Relaxed structures: Ia-3 Gd2O3(110) on F-43m SiGe(110)

1 cell of Gd2O3(110) on 4 of SiGe(110), with [1-1-1] along [1-1-1]; the film is strained by +3.2% and +3.2% in the plane and −2.1% along its normal. The learned potential PET-MAD placed the film on the substrate, for up to three pairs of terminations. DFT then relaxed up to 6 Å on each side of the interface, with the rest of the substrate held and the rest of the film rigid, and the same atoms of each slab alone.

The interface (40 Gd, 48 Ge, 8 H, 60 O and 48 Si atoms), relaxed in r2SCAN+rVV10:
204
Lattice="7.8213 5.5305 0 -7.8213 5.5305 0 0 0 56" pbc="T T F"
H 0.014 0.519 7.408
H -1.949 3.64 7.378
H 1.962 3.64 7.378
H -3.897 6.05 7.408
H 0.014 6.05 7.408
H 3.924 6.05 7.408
H -1.949 9.171 7.378
H 1.962 9.171 7.378
Si 0.007 1.399 8.616
Ge -1.948 2.748 8.631
Ge 1.963 2.748 8.631
Si -3.903 6.929 8.616
Si 0.007 6.929 8.616
Si 3.918 6.929 8.616
Ge -1.948 8.278 8.631
Ge 1.963 8.278 8.631
Si -5.86 4.153 10.55
Si -1.95 4.153 10.55
Si 1.961 4.153 10.55
Si 5.872 4.153 10.55
Ge -7.814 5.533 10.551
Ge -3.903 5.533 10.551
Ge 0.007 5.533 10.551
Ge 3.918 5.533 10.551
Si 0.003 1.384 12.503
Ge -1.952 2.767 12.505
Ge 1.959 2.766 12.505
Si -3.908 6.914 12.503
Si 0.003 6.914 12.503
Si 3.913 6.914 12.503
Ge -1.951 8.297 12.505
Ge 1.959 8.297 12.505
Ge 0 0 14.459
Si -5.866 4.148 14.459
Si -1.955 4.148 14.459
Si 1.955 4.148 14.459
Si 5.866 4.148 14.459
Ge -3.911 5.53 14.459
Ge 0 5.53 14.459
Ge 3.911 5.53 14.459
Si 0 1.383 16.415
Ge -1.955 2.765 16.415
Ge 1.955 2.765 16.415
Si -3.911 6.913 16.415
Si 0 6.913 16.415
Si 3.911 6.913 16.415
Ge -1.955 8.296 16.415
Ge 1.955 8.296 16.415
Ge 0 0 18.37
Si -5.866 4.148 18.37
Si -1.955 4.148 18.37
Si 1.955 4.148 18.37
Si 5.866 4.148 18.37
Ge -3.911 5.53 18.37
Ge 0 5.53 18.37
Ge 3.911 5.53 18.37
Si 0 1.383 20.325
Ge -1.955 2.765 20.325
Ge 1.955 2.765 20.325
Si -3.911 6.913 20.325
Si 0 6.913 20.325
Si 3.911 6.913 20.325
Ge -1.955 8.296 20.325
Ge 1.955 8.296 20.325
Ge 0 0 22.28
Si -5.866 4.148 22.28
Si -1.955 4.148 22.28
Si 1.955 4.148 22.28
Si 5.866 4.148 22.28
Ge -3.911 5.53 22.28
Ge 0 5.53 22.28
Ge 3.911 5.53 22.28
Si 0 1.383 24.236
Ge -1.955 2.765 24.236
Ge 1.955 2.765 24.236
Si -3.911 6.913 24.236
Si 0 6.913 24.236
Si 3.911 6.913 24.236
Ge -1.955 8.296 24.236
Ge 1.955 8.296 24.236
Ge 0.001 5.5 26.149
Si -1.956 4.144 26.209
Si 1.973 4.131 26.24
Si -5.864 4.155 26.191
Ge -3.909 5.538 26.193
Ge 3.914 5.521 26.153
Si -1.969 9.665 26.219
Ge -0.001 11.053 26.173
Si -0.038 6.902 28.049
Si 0.04 1.413 28.089
Si 3.923 6.931 28.054
Ge 1.928 8.245 28.107
Ge -1.932 2.762 28.191
Si -3.92 6.832 28.206
Ge -1.983 8.282 28.212
Ge 1.996 2.785 28.284
Ge 0.049 0.074 30.032
Si 5.878 4.361 30.038
Si 1.883 9.649 30.03
Si -1.894 4.231 30.119
Si 1.968 4.454 30.122
Ge -0.016 5.695 30.059
Ge 3.957 5.737 30.076
Ge -3.955 5.466 30.201
O 1.763 8.82 31.553
O -1.937 9.241 31.606
O -1.815 3.429 31.693
O 1.936 3.859 31.728
Gd 0.288 2.227 31.897
Gd -3.938 7.933 31.915
Gd 3.881 8.045 31.921
Gd -0.351 7.645 32.205
O -2.29 6.785 32.66
O -5.673 6.93 32.763
O 3.935 6.438 33.434
O -0.419 1.013 33.542
Gd -6.143 4.962 33.504
Gd -2.001 4.971 33.733
Gd 5.785 4.955 33.702
O 0.132 5.945 33.699
O -4.111 3.802 33.8
Gd 2.189 4.965 33.936
O 4.019 3.538 33.981
O -0.138 9.053 34.009
Gd 4.117 7.664 35.393
O -1.721 3.458 35.549
O -5.925 5.984 35.467
O -2.271 6.441 35.485
Gd -0.083 1.819 35.626
O 1.551 3.469 35.605
Gd -0.092 7.279 35.612
O 5.691 6.018 35.744
O 2.133 6.444 35.744
Gd -4.28 7.648 35.738
O 0.021 8.976 37.131
O -4.176 3.371 37.215
Gd -2.337 4.9 37.216
O 3.974 3.774 37.346
Gd -5.964 4.879 37.441
Gd 1.86 4.88 37.441
O -0.261 5.984 37.539
O 0.069 0.856 37.666
Gd 6.053 4.857 37.666
O -4.131 6.312 37.752
O 1.603 3.312 39.126
O -1.995 3.739 39.134
Gd 0.181 7.653 39.074
O 2.184 6.307 39.246
O 5.454 6.312 39.349
Gd -4.002 8.02 39.295
Gd 3.819 7.981 39.297
Gd -0.375 2.114 39.52
O -1.785 8.853 39.466
O 1.804 9.286 39.461
O -3.88 6.32 40.842
Gd 1.577 4.851 40.924
O -0.272 6.391 40.923
O 0.06 0.449 41.06
O 3.652 3.777 41.245
Gd -2.05 4.879 41.151
Gd 5.768 4.877 41.152
O -3.831 3.368 41.381
Gd -5.679 4.907 41.379
O -0.226 3.438 41.461
O 1.911 6.005 42.843
O 5.497 6.432 42.837
Gd -3.731 7.642 42.783
Gd -0.102 1.736 43.008
Gd -0.104 7.308 43.007
O -1.739 8.976 42.956
O 1.535 8.984 43.058
O -2.112 6.019 43.17
O -5.708 6.447 43.178
Gd 3.533 7.636 43.229
O -0.015 3.43 44.495
O 3.623 3.388 44.562
Gd 5.471 4.908 44.583
O -3.836 3.781 44.738
Gd -5.954 4.877 44.798
Gd 1.856 4.874 44.78
O -0.265 0.42 44.875
Gd -1.745 4.824 44.991
O 0.077 6.348 45.053
O 3.669 6.332 45.124
Gd 0.174 2.042 46.443
O -1.992 9.189 46.422
O -5.67 6.323 46.538
O 1.593 8.827 46.496
Gd -4.032 7.949 46.647
O 1.8 3.71 46.744
O -2.35 6.291 46.729
O -1.794 3.321 46.838
Gd 3.799 8.052 46.758
Gd -0.319 7.552 47.015
O -0.318 0.699 48.077
Gd -6.347 4.775 48.14
O 3.866 6.26 48.072
Gd 5.808 4.771 48.281
Gd -2.061 4.859 48.279
O 0.079 5.721 48.347
O -4.153 4.184 48.402
Gd 2.267 4.917 48.441
O 3.911 3.466 48.588
O -0.253 9.03 48.661

The strained slab of Ia-3 Gd2O3(110) alone (40 Gd and 60 O atoms), relaxed in r2SCAN+rVV10:
100
Lattice="7.8213 5.5305 0 -7.8213 5.5305 0 0 0 30.24" pbc="T T F"
O -2.079 9.287 6.621
Gd 0.281 2.201 6.726
O 1.666 8.581 6.732
O -5.699 6.438 6.797
O -1.805 3.157 6.922
Gd -3.969 8.011 6.915
Gd 3.816 8.081 6.916
O 1.757 3.695 7
O -2.395 6.51 7.081
Gd -0.453 7.778 7.067
O 3.901 6.359 8.209
Gd -6.203 4.865 8.259
O -0.246 0.87 8.371
Gd -1.96 4.893 8.483
Gd 5.756 4.918 8.535
O 0.079 6.001 8.506
O -4.118 3.795 8.667
Gd 2.107 4.947 8.81
O 3.992 3.443 8.888
O -0.28 8.999 8.889
O -5.876 5.99 10.252
O -2.283 6.439 10.288
Gd 4.122 7.651 10.26
O -1.714 3.433 10.406
Gd -0.079 1.786 10.461
O 1.526 3.452 10.485
Gd -0.109 7.26 10.456
O 5.687 6.038 10.602
O 2.128 6.468 10.621
Gd -4.263 7.614 10.663
O 0.036 8.97 11.973
O -4.161 3.365 12.057
Gd -2.322 4.894 12.058
O 3.989 3.768 12.188
Gd -5.949 4.873 12.283
Gd 1.875 4.874 12.283
O -0.247 5.978 12.381
O 0.083 0.85 12.508
Gd 6.067 4.851 12.508
O -4.116 6.306 12.594
Gd 0.196 7.647 13.916
O 1.617 3.305 13.968
O -1.98 3.733 13.976
O 2.198 6.301 14.088
Gd -3.987 8.014 14.137
Gd 3.834 7.975 14.14
O 5.469 6.306 14.191
O -1.77 8.847 14.308
O 1.819 9.28 14.303
Gd -0.36 2.108 14.363
O -3.865 6.314 15.684
Gd 1.592 4.845 15.766
O -0.258 6.385 15.765
O 0.074 0.443 15.903
Gd -2.036 4.873 15.993
Gd 5.782 4.871 15.995
O 3.666 3.77 16.087
O -3.817 3.362 16.223
Gd -5.664 4.901 16.221
O -0.211 3.432 16.303
Gd -3.716 7.636 17.625
O 1.926 5.999 17.685
O 5.512 6.426 17.679
Gd -0.089 7.302 17.849
O -1.724 8.97 17.798
Gd -0.088 1.73 17.85
O 1.549 8.978 17.9
O -2.097 6.013 18.012
O -5.693 6.44 18.02
Gd 3.548 7.63 18.071
O 0 3.424 19.337
O 3.637 3.382 19.404
Gd 5.485 4.902 19.425
O -3.821 3.775 19.58
Gd -5.939 4.871 19.641
Gd 1.871 4.868 19.622
O -0.251 0.414 19.717
Gd -1.731 4.818 19.833
O 0.092 6.341 19.895
O 3.683 6.325 19.966
Gd 0.188 2.036 21.285
O 1.608 8.821 21.338
O -1.978 9.183 21.265
O -5.656 6.317 21.38
Gd -4.018 7.943 21.489
O 1.815 3.704 21.587
O -2.335 6.285 21.571
Gd 3.814 8.046 21.6
O -1.779 3.315 21.68
Gd -0.304 7.545 21.857
O -0.304 0.693 22.919
O 3.881 6.254 22.914
Gd -6.332 4.769 22.983
Gd 5.822 4.765 23.123
Gd -2.046 4.853 23.121
O -4.138 4.178 23.244
O 0.093 5.715 23.189
Gd 2.282 4.911 23.283
O 3.926 3.46 23.43
O -0.238 9.024 23.503

The interface (40 Gd, 48 Ge, 8 H, 60 O and 48 Si atoms), relaxed in r2SCAN+rVV10:
204
Lattice="7.8213 5.5305 0 -7.8213 5.5305 0 0 0 56" pbc="T T F"
H 0.014 0.519 7.394
H -1.949 3.64 7.364
H 1.962 3.64 7.364
H -3.897 6.05 7.394
H 0.014 6.05 7.394
H 3.924 6.05 7.394
H -1.949 9.171 7.364
H 1.962 9.171 7.364
Si 0.007 1.399 8.601
Ge -1.948 2.748 8.616
Ge 1.963 2.748 8.616
Si -3.903 6.929 8.601
Si 0.007 6.929 8.601
Si 3.918 6.929 8.601
Ge -1.948 8.278 8.616
Ge 1.963 8.278 8.616
Si -5.86 4.153 10.535
Si -1.95 4.153 10.535
Si 1.961 4.153 10.535
Si 5.872 4.153 10.535
Ge -7.814 5.533 10.536
Ge -3.903 5.533 10.536
Ge 0.007 5.533 10.536
Ge 3.918 5.533 10.536
Si 0.003 1.384 12.489
Ge -1.952 2.767 12.491
Ge 1.959 2.766 12.491
Si -3.908 6.914 12.489
Si 0.003 6.914 12.489
Si 3.913 6.914 12.489
Ge -1.951 8.297 12.491
Ge 1.959 8.297 12.491
Ge 0 0 14.445
Si -5.866 4.148 14.445
Si -1.955 4.148 14.445
Si 1.955 4.148 14.445
Si 5.866 4.148 14.445
Ge -3.911 5.53 14.445
Ge 0 5.53 14.445
Ge 3.911 5.53 14.445
Si 0 1.383 16.4
Ge -1.955 2.765 16.4
Ge 1.955 2.765 16.4
Si -3.911 6.913 16.4
Si 0 6.913 16.4
Si 3.911 6.913 16.4
Ge -1.955 8.296 16.4
Ge 1.955 8.296 16.4
Ge 0 0 18.355
Si -5.866 4.148 18.355
Si -1.955 4.148 18.355
Si 1.955 4.148 18.355
Si 5.866 4.148 18.355
Ge -3.911 5.53 18.355
Ge 0 5.53 18.355
Ge 3.911 5.53 18.355
Si 0 1.383 20.311
Ge -1.955 2.765 20.311
Ge 1.955 2.765 20.311
Si -3.911 6.913 20.311
Si 0 6.913 20.311
Si 3.911 6.913 20.311
Ge -1.955 8.296 20.311
Ge 1.955 8.296 20.311
Ge 0 0 22.266
Si -5.866 4.148 22.266
Si -1.955 4.148 22.266
Si 1.955 4.148 22.266
Si 5.866 4.148 22.266
Ge -3.911 5.53 22.266
Ge 0 5.53 22.266
Ge 3.911 5.53 22.266
Si 0 1.383 24.221
Ge -1.955 2.765 24.221
Ge 1.955 2.765 24.221
Si -3.911 6.913 24.221
Si 0 6.913 24.221
Si 3.911 6.913 24.221
Ge -1.955 8.296 24.221
Ge 1.955 8.296 24.221
Ge 3.928 5.518 26.147
Ge 0.002 11.038 26.141
Si 1.973 4.148 26.199
Si -1.982 4.153 26.182
Ge -3.933 5.529 26.166
Ge 0 5.496 26.162
Si 1.948 9.645 26.225
Si -1.941 9.652 26.203
Si -0.012 1.395 28.047
Ge -1.975 2.745 28.107
Ge 1.954 2.735 28.128
Si -3.895 6.893 28.13
Si 3.89 6.857 28.123
Si 0.013 6.867 28.167
Ge -1.939 8.271 28.186
Ge 1.963 8.284 28.251
Ge -0.067 5.182 29.865
Si 5.956 4.296 30.034
Ge 3.92 5.463 30.032
Ge 0.008 0.205 30.06
Si -5.897 4.385 30.078
Ge -3.907 5.645 30.14
Si -2.105 4.046 30.191
Si 2.013 4.082 30.201
O -1.786 9.104 31.55
O 1.863 9.208 31.614
O 2.039 3.263 31.667
Gd 3.729 7.736 31.919
Gd -0.258 2.325 32.124
Gd 0.078 7.684 32.102
Gd -3.554 7.726 32.272
O -1.701 6.59 32.63
O 1.947 6.578 32.604
O 5.639 6.916 32.627
Gd 6.132 5.055 33.635
O -3.911 3.481 33.73
O -0.184 3.899 33.727
O 0.333 0.893 33.8
Gd -5.844 4.736 33.826
Gd 1.985 4.703 33.814
O 4.158 3.806 33.925
O -0.001 8.956 33.939
O -4.247 6.378 33.955
Gd -2.219 5.037 34.084
O 2.086 6.326 35.433
Gd -0.247 2.303 35.514
O 5.717 6.238 35.508
O -1.787 6.714 35.668
Gd -3.893 7.796 35.725
Gd 3.923 7.777 35.696
O 1.832 3.364 35.791
Gd 0.295 7.754 35.925
O 2.124 9.306 35.91
O -2.051 3.675 36.021
Gd 2.259 5.02 37.34
O 0.08 1.126 37.4
O -4.156 6.23 37.394
O 4.25 3.686 37.512
Gd -1.934 5.395 37.565
Gd 5.885 5.354 37.563
O -0.297 9.208 37.614
O 0.281 6.216 37.734
O 3.877 6.643 37.727
Gd -6.12 5.026 37.786
O -1.811 3.686 39.109
O 1.813 3.76 39.194
Gd -4.169 7.762 39.194
O 2.142 8.888 39.324
Gd 0.026 2.253 39.419
Gd 0.028 7.782 39.419
O -2.093 6.678 39.517
O 6.058 6.275 39.644
Gd 4.221 7.805 39.644
O -5.963 6.35 39.73
O 3.994 3.393 41.113
Gd -1.651 5.009 41.052
O -0.229 9.351 41.104
O 0.352 6.355 41.224
Gd -5.834 4.642 41.273
Gd 1.987 4.681 41.276
O 3.622 6.35 41.327
O -0.028 3.376 41.439
O -3.617 3.809 41.444
Gd 5.615 5.018 41.499
O -5.711 6.342 42.82
O -2.104 6.271 42.901
Gd -0.255 7.811 42.902
O 6.049 6.683 43.039
Gd -3.882 7.783 43.13
Gd 3.936 7.785 43.131
O 1.82 8.886 43.223
Gd 0.311 2.225 43.357
O 2.158 3.764 43.359
O -2.058 9.224 43.439
Gd -5.564 5.04 44.708
O 3.658 6.206 44.753
O 0.122 6.614 44.757
O -3.531 3.686 44.881
Gd -1.929 5.339 44.906
Gd 5.918 5.405 44.92
O -0.305 3.698 44.969
O 0.275 0.696 45.079
Gd 1.677 5.013 45.105
O -3.949 6.668 45.118
O -1.725 9.192 46.447
O 1.813 9.199 46.436
Gd 3.69 7.704 46.55
O 2.098 3.306 46.669
O 5.722 6.66 46.836
Gd 0.052 7.745 46.814
Gd -0.05 2.22 46.871
O -1.752 6.272 46.97
O 1.892 6.285 47.141
Gd -3.627 7.786 47.086
O 0.371 0.605 48.241
O -3.801 3.42 48.319
Gd 6.269 4.864 48.252
O -0.22 3.971 48.405
Gd 1.991 4.55 48.388
Gd -5.878 4.653 48.381
Gd -2.316 4.894 48.543
O -4.131 6.192 48.494
O 4.138 4.085 48.579
O 0.074 8.916 48.679

The strained slab of Ia-3 Gd2O3(110) alone (40 Gd and 60 O atoms), relaxed in r2SCAN+rVV10:
100
Lattice="7.8213 5.5305 0 -7.8213 5.5305 0 0 0 30.24" pbc="T T F"
O -1.81 9.222 6.613
O 1.855 9.296 6.686
Gd 3.52 7.825 6.826
O 2.103 3.026 6.89
Gd 0.004 2.333 7.009
O 5.686 6.987 6.967
Gd -0.036 7.942 6.998
Gd -3.542 7.927 7.149
O -1.73 6.458 7.211
O 1.92 6.484 7.259
Gd 6.082 5.157 8.312
O -0.247 3.859 8.488
O 0.291 0.909 8.592
O -3.868 3.466 8.576
Gd 1.968 4.667 8.583
Gd -5.849 4.773 8.679
O 4.172 3.879 8.82
O -4.202 6.398 8.788
Gd -2.227 5.131 8.896
O -0.073 9.05 8.882
O 2.08 6.385 10.236
O 5.691 6.343 10.306
Gd -0.302 2.344 10.358
O -1.79 6.758 10.47
O 1.796 3.397 10.616
Gd -3.916 7.84 10.555
Gd 3.905 7.828 10.572
Gd 0.291 7.806 10.769
O 2.13 9.336 10.775
O -2.041 3.74 10.857
O 0.061 1.171 12.225
Gd 2.24 5.065 12.165
O -4.174 6.275 12.219
O 4.232 3.731 12.337
Gd -1.953 5.44 12.39
Gd 5.867 5.399 12.388
O -0.316 9.253 12.44
Gd -6.139 5.071 12.611
O 0.263 6.26 12.559
O 3.859 6.688 12.552
O -1.83 3.731 13.934
O 1.795 3.805 14.019
Gd -4.187 7.807 14.019
O 2.123 8.933 14.149
Gd 0.007 2.298 14.245
Gd 0.009 7.827 14.244
O -2.112 6.722 14.342
O 6.04 6.32 14.469
Gd 4.202 7.849 14.469
O -5.981 6.395 14.555
O 3.976 3.437 15.938
Gd -1.669 5.053 15.877
O -0.248 9.395 15.929
O 0.333 6.4 16.049
Gd -5.853 4.687 16.098
Gd 1.968 4.726 16.101
O 3.603 6.395 16.152
O -0.047 3.421 16.264
O -3.635 3.854 16.269
Gd 5.596 5.063 16.324
O -5.73 6.387 17.645
O -2.123 6.316 17.726
Gd -0.273 7.856 17.727
O 6.03 6.727 17.864
Gd -3.901 7.828 17.955
Gd 3.917 7.83 17.956
O 1.801 8.93 18.048
Gd 0.292 2.269 18.182
O 2.139 3.808 18.184
O -2.076 9.268 18.264
Gd -5.582 5.085 19.533
O 3.64 6.251 19.578
O 0.104 6.659 19.582
O -3.55 3.73 19.706
Gd -1.947 5.384 19.731
Gd 5.9 5.45 19.745
O -0.324 3.743 19.794
O 0.256 0.741 19.904
Gd 1.658 5.058 19.93
O -3.968 6.713 19.943
O -1.744 9.237 21.272
O 1.794 9.244 21.261
Gd 3.671 7.748 21.375
O 2.079 3.35 21.494
Gd 0.033 7.789 21.639
Gd -0.069 2.265 21.696
O 5.704 6.705 21.662
O -1.771 6.317 21.795
Gd -3.646 7.831 21.911
O 1.873 6.33 21.966
O 0.352 0.65 23.066
O -3.82 3.465 23.144
Gd 6.251 4.909 23.077
O -0.239 4.016 23.23
Gd 1.973 4.594 23.213
Gd -5.897 4.698 23.206
O -4.15 6.237 23.319
O 4.12 4.129 23.404
Gd -2.335 4.939 23.368
O 0.055 8.961 23.504
